Relaxed surfaces of AlNd5Se4 (I4/m)

Miller indices refer to the conventional cell with roughly a = 9.5 Å, c = 6.0 Å. A slab's termination, or an adsorbate's site, needn't be the most stable one. Unless it was free, the lattice is the bulk crystal's, which may come from another functional.

A (130) slab with N added as an adsorbate (3 Al, 1 N, 15 Nd and 12 Se atoms), relaxed in RPBE with the first 20 atoms held:
31
Lattice="6.0741 0 0 3.037 15.2649 0 0 0 21.6683" pbc="T T F"
Se 6.074 3.091 6.343
Se 3.037 0.007 6.409
Se 3.037 6.099 6.412
Al 3.037 12.212 6.417
Se 6.074 9.104 6.484
Nd 6.074 12.205 6.643
Nd 6.074 0.035 6.712
Nd 3.037 3.032 6.663
Nd 3.037 9.15 6.737
Nd 6.074 6.088 6.765
Nd 3.037 12.214 9.549
Nd 3.037 0.04 9.571
Al 3.037 3.053 9.584
Nd 6.074 3.053 9.584
Nd 3.037 6.066 9.597
Se 6.074 6.126 9.6
Se 3.037 9.145 9.614
Nd 6.074 9.157 9.619
Se 6.074 12.225 9.554
Se 3.037 15.245 9.568
Nd 0.069 0.078 12.389
Nd 5.959 5.962 12.435
Nd 3.033 3.052 12.509
Nd 2.681 9.147 12.622
Nd 6.23 12.097 12.579
Se 3.208 12.405 12.578
Se 2.929 6.066 12.731
Se 3.111 0 12.751
Se 6.085 3.011 12.866
Al 5.767 9.007 12.988
N 6.976 10.25 13.588

A (130) slab with N added as an adsorbate (3 Al, 1 N, 15 Nd and 12 Se atoms), relaxed in RPBE with the first 20 atoms held:
31
Lattice="6.0741 0 0 3.037 15.2649 0 0 0 21.6683" pbc="T T F"
Se 6.074 3.091 6.343
Se 3.037 0.007 6.409
Se 3.037 6.099 6.412
Al 3.037 12.212 6.417
Se 6.074 9.104 6.484
Nd 6.074 12.205 6.643
Nd 6.074 0.035 6.712
Nd 3.037 3.032 6.663
Nd 3.037 9.15 6.737
Nd 6.074 6.088 6.765
Nd 3.037 12.214 9.549
Nd 3.037 0.04 9.571
Al 3.037 3.053 9.584
Nd 6.074 3.053 9.584
Nd 3.037 6.066 9.597
Se 6.074 6.126 9.6
Se 3.037 9.145 9.614
Nd 6.074 9.157 9.619
Se 6.074 12.225 9.554
Se 3.037 15.245 9.568
N 5.663 9.538 11.962
Nd 6.192 11.863 12.419
Nd 3.09 15.255 12.394
Nd 3.071 3.002 12.497
Nd 6.089 5.98 12.468
Nd 3.429 9.074 12.516
Se 3.093 6.037 12.727
Se 3.16 12.191 12.653
Se 6.128 15.145 12.722
Se 6.118 2.98 12.832
Al 6.447 8.947 13.609

A (130) slab (3 Al, 15 Nd and 12 Se atoms), relaxed in RPBE with the first 20 atoms held:
30
Lattice="6.0741 0 0 3.037 15.2649 0 0 0 21.6683" pbc="T T F"
Se 6.074 3.091 6.343
Se 3.037 0.007 6.409
Se 3.037 6.099 6.412
Al 3.037 12.212 6.417
Se 6.074 9.104 6.484
Nd 6.074 12.205 6.643
Nd 6.074 0.035 6.712
Nd 3.037 3.032 6.663
Nd 3.037 9.15 6.737
Nd 6.074 6.088 6.765
Nd 3.037 12.214 9.549
Nd 3.037 0.04 9.571
Al 3.037 3.053 9.584
Nd 6.074 3.053 9.584
Nd 3.037 6.066 9.597
Se 6.074 6.126 9.6
Se 3.037 9.145 9.614
Nd 6.074 9.157 9.619
Se 6.074 12.225 9.554
Se 3.037 15.245 9.568
Nd 6.072 0.016 12.401
Nd 6.076 12.228 12.431
Nd 3.037 3.072 12.506
Nd 6.074 6.072 12.453
Nd 3.037 9.166 12.526
Al 6.073 9.163 12.742
Se 3.037 12.266 12.683
Se 3.036 0.007 12.762
Se 6.076 3.015 12.829
Se 3.036 6.097 12.765
